Computed properties of MnCo4Cd3 (R-3m)

MnCo4Cd3 was modelled from MnCo4Ga3 (R-3m; itself a constructed crystal) by replacing Ga by Cd.

The geometry is from r2SCAN (our DFT code, 500 eV cutoff) under symmetry constraints. Values from the hybrid HSE06 (our DFT code) and PBEsol (our DFT code) follow a separate relaxation.

Computing times, on virtual CPUs of a shared AMD EPYC server
Method | k-points | One run
r2SCAN (our DFT code) | 10×10×10 | 2.1 min on 2 CPUs
PBEsol (our DFT code) | 10×10×10 | 2 min on 1 CPU
TM (VASP) | 10×10×10 | not given
r2SCAN (our DFT code, second run) | 10×10×10 | 73 s on 2 CPUs
HSE06 (our DFT code) | 8×8×8 | 69 s on 16 CPUs
HSE03 (our DFT code) | 8×8×8 | 80 s on 16 CPUs
PBEsol+DMFT (w2dynamics) | 10×10×10 | not given
One run is the wall time to compute the 8-atom cell from scratch, at fixed geometry with those k-points, plus any analysis of its bands, orbitals and charges, which differs between methods. DMFT's k-points and times are for primitive cells, which can have fewer atoms, and one run covers its bands and all the iterations of its loop.

A machine-learned potential finds that this structure, once disturbed, distorts and gains at least 96 meV per atom. r2SCAN tends to overstate a metal's moments. The formation energy's elemental references include antiferromagnetic fcc Mn. HSE06 tends to make a metal's bands too wide and its moments too large, so a GGA is often nearer to measurement. Bulk MnCo4Cd3 was computed with parallel spins. At its relaxed geometry under PBEsol, the lower of two antiparallel starts ends within 15 meV per magnetic atom, so the true order is left open. That test may not hold for r2SCAN, which finds much larger moments.

Property | Method and value
Formation energy (eV/atom) | r2SCAN gives 0.302, HSE06 gives 0.021, PBEsol gives 0.362
Spin moment per atom (μB) | r2SCAN gives 1.32, HSE06 gives 1.47, PBEsol gives 0.91
Volume per atom (Å³) | r2SCAN gives 14.89, HSE06 gives 16.13, PBEsol gives 13.58
Bulk modulus (GPa) | PBEsol gives 139

It has no band gap in r2SCAN, and the states at the Fermi level are mainly Co d. It has none in HSE06 or HSE03 either. Dynamical mean-field theory (PBEsol+DMFT in w2dynamics; U = 7.3 eV and J = 0.88 eV on Co d; U = 6 eV and J = 0.76 eV on Mn d) describes the paramagnet at 600 K. Such results depend on U and J. The paramagnet is a metal whose carriers scatter off the localised d electrons of Mn, so no mass enhancement is given. It has unscreened d moments of up to 3.7 μB.

At 0 K, r2SCAN finds almost no stiffness against one strain, though PBEsol finds no imaginary vibration at the zone centre. In r2SCAN it is unstable against its elements.

The crystal is trigonal (R-3m). Its primitive cell in POSCAR format:
MnCo4Cd3
1.0
2.2003 3.811 0
-2.2003 3.811 0
0 -2.5407 7.1011
Mn Co Cd
1 4 3
Direct
0 0 0
0.1235 0.1235 0.3705
0.8765 0.8765 0.6295
0.3773 0.3773 0.1318
0.6227 0.6227 0.8682
0.5 0.5 0.5
0.2547 0.2547 0.764
0.7453 0.7453 0.236